Relaxed surfaces of Na4O4H3 (P-1)

Miller indices refer to the conventional cell with roughly a = 6.2 Å, b = 8.9 Å, c = 9.2 Å, alpha = 92.3°, beta = 105.4°, gamma = 107.1°. A slab's termination, or an adsorbate's site, needn't be the most stable one. Unless it was free, the lattice is the bulk crystal's, which may come from another functional.

A (-111) slab (24 H, 32 Na and 32 O atoms), relaxed in r2SCAN+rVV10:
88
Lattice="9.1805 0 0 0.3953 9.6269 0 0 0 24.4962" pbc="T T F"
H 1.955 1.743 7.19
H 6.78 6.617 7.223
H 8.962 9.021 7.426
H 4.11 4.359 7.556
Na 6.82 3.994 8.023
Na 2.411 8.641 7.992
O 2.079 1.49 8.109
O 6.881 6.352 8.142
O 4.564 3.821 8.21
O 9.332 8.603 8.207
Na 4.448 1.535 8.284
O 2.369 6.036 8.261
Na 9.257 6.282 8.285
O 6.72 1.237 8.467
Na 9.002 1.46 8.843
Na 2.203 3.791 8.887
Na 4.616 6.368 8.879
Na 7.014 8.624 8.879
H 2.311 6.647 9.013
H 6.738 2.006 9.059
O 8.692 3.83 9.311
O 4.241 8.704 9.339
O 7.475 3.526 10.201
O 3.051 8.204 10.188
Na 2.414 0.848 10.306
H 0.336 5.268 10.312
H 4.66 0.624 10.372
Na 5.091 3.66 10.402
Na 0.493 8.338 10.445
Na 7.316 5.884 10.486
O 0.452 6.093 10.816
O 4.675 1.461 10.865
O 0.202 0.98 11.064
Na 7.049 1.07 11.056
Na 2.718 5.817 11.146
O 5.018 5.836 11.071
O 7.356 8.402 11.108
H 3.219 2.772 11.195
O 2.581 3.499 11.201
Na 0.291 3.295 11.427
Na 5.046 8.128 11.376
H 7.425 7.766 11.83
H 0.651 0.733 11.883
H 5.52 5.685 11.884
H 4.056 3.942 12.612
H 8.924 8.893 12.613
H 2.151 1.861 12.666
Na 4.529 1.498 13.121
Na 9.284 6.332 13.07
O 6.995 6.128 13.296
H 6.357 6.855 13.301
O 2.22 1.224 13.388
O 4.557 3.791 13.425
Na 6.858 3.81 13.35
Na 2.527 8.557 13.441
O 9.374 8.647 13.432
O 4.9 8.166 13.631
O 9.124 3.534 13.68
Na 2.259 3.743 14.01
Na 9.083 1.289 14.051
Na 4.485 5.967 14.094
H 4.915 9.003 14.124
H 9.239 4.359 14.185
Na 7.162 8.778 14.19
O 6.524 1.422 14.308
O 2.1 6.101 14.295
O 5.334 0.923 15.157
O 0.883 5.797 15.185
H 2.838 7.621 15.438
H 7.265 2.98 15.483
Na 2.562 1.003 15.617
Na 4.959 3.259 15.617
Na 7.372 5.836 15.609
Na 0.574 8.166 15.653
O 2.855 8.39 16.029
Na 0.319 3.345 16.211
O 7.206 3.59 16.236
Na 5.128 8.092 16.212
O 0.243 1.024 16.289
O 5.012 5.805 16.286
O 2.694 3.275 16.354
O 7.497 8.137 16.387
Na 7.165 0.986 16.504
Na 2.756 5.633 16.473
H 5.466 5.267 16.94
H 0.614 0.606 17.071
H 2.796 3.01 17.273
H 7.62 7.884 17.306

A (010) slab (24 H, 32 Na and 32 O atoms), relaxed in r2SCAN+rVV10 with the first 43 atoms held:
88
Lattice="6.1747 0 0 2.45 8.886 0 0 0 30.6917" pbc="T T F"
O 7.46 6.686 11.723
Na 1.991 4.487 11.916
Na 5.407 5.642 12.111
Na 5.707 8.842 12.071
H 7.438 7.381 12.397
H 6.628 2.902 12.452
O 2.229 1.963 12.612
H 3.212 6.906 12.551
O 4.045 7.39 12.63
O 5.886 3.483 12.691
Na 0.443 0.534 12.813
Na 4.071 2.721 13.802
O 7.254 8.659 13.923
O 2.286 1.292 14.002
O 2.919 4.751 13.984
H 3.753 5.236 14.063
H 4.061 0.354 14.162
H 5.701 4.761 14.218
Na 1.258 3.299 14.543
Na 7.733 6.5 14.504
Na 4.973 7.654 14.698
O 5.679 5.455 14.891
H 5.241 3.513 15.801
Na 5.641 0.473 16.046
O 4.904 2.627 15.984
Na 3.381 4.795 16.302
Na 2.935 1.623 16.606
H 6.637 7.718 16.575
O 5.867 8.291 16.733
H 6.918 2.922 16.806
O 2.213 6.844 16.774
O 1.535 3.473 16.867
Na 6.505 5.468 17.05
Na 4.023 7.758 17.955
O 0.368 0.867 18.138
H 1.16 1.419 18.199
O 2.141 6.382 18.231
O 4.661 4.936 18.272
Na 5.143 2.718 18.4
H 3.891 5.509 18.43
Na 7.147 8.432 18.703
O 3.174 1.714 19.021
Na 2.437 3.868 18.959
H 1.345 1.621 6.615
O 1.086 1.477 7.528
H 1.872 6.777 7.474
Na 4.34 7.9 7.882
H 3.14 2.172 8.047
Na 5.889 3.519 7.995
Na 5.37 0.535 8.325
O 2.214 7.186 8.274
O 5.01 5.618 8.427
O 3.913 2.383 8.591
Na 2.984 4.678 8.731
H 3.388 0.618 9.412
Na 6.603 6.705 9.619
O 5.442 8.681 9.741
O 1.124 3.935 9.814
Na 1.618 1.741 9.883
O 4.78 5.325 9.917
H 6.51 4.475 10
Na 3.389 7.418 10.382
H 5.187 0.093 10.623
O 5.92 0.718 10.587
Na 4.969 2.847 10.615
H 2.837 0.824 19.178
O 4.9 7.714 20.116
Na 5.645 5.56 20.27
Na 0.562 1.127 20.44
Na 2.788 6.688 20.571
H 4.759 8.494 20.668
O 5.812 3.177 20.804
H 4.114 3.973 20.817
H 6.78 8.021 20.879
O 7.586 8.533 21.034
O 3.309 4.446 21.107
Na 3.938 1.696 21.257
Na 1.45 3.834 22.064
O 5.82 2.569 22.218
O 2.03 0.825 22.296
O 6.65 5.836 22.368
H 1.396 1.519 22.536
H 3.15 5.793 22.572
Na 5.283 7.619 22.623
H 7.444 6.185 22.795
Na 4.89 4.562 22.945
Na 2.516 8.592 22.966
O 3.373 6.537 23.143
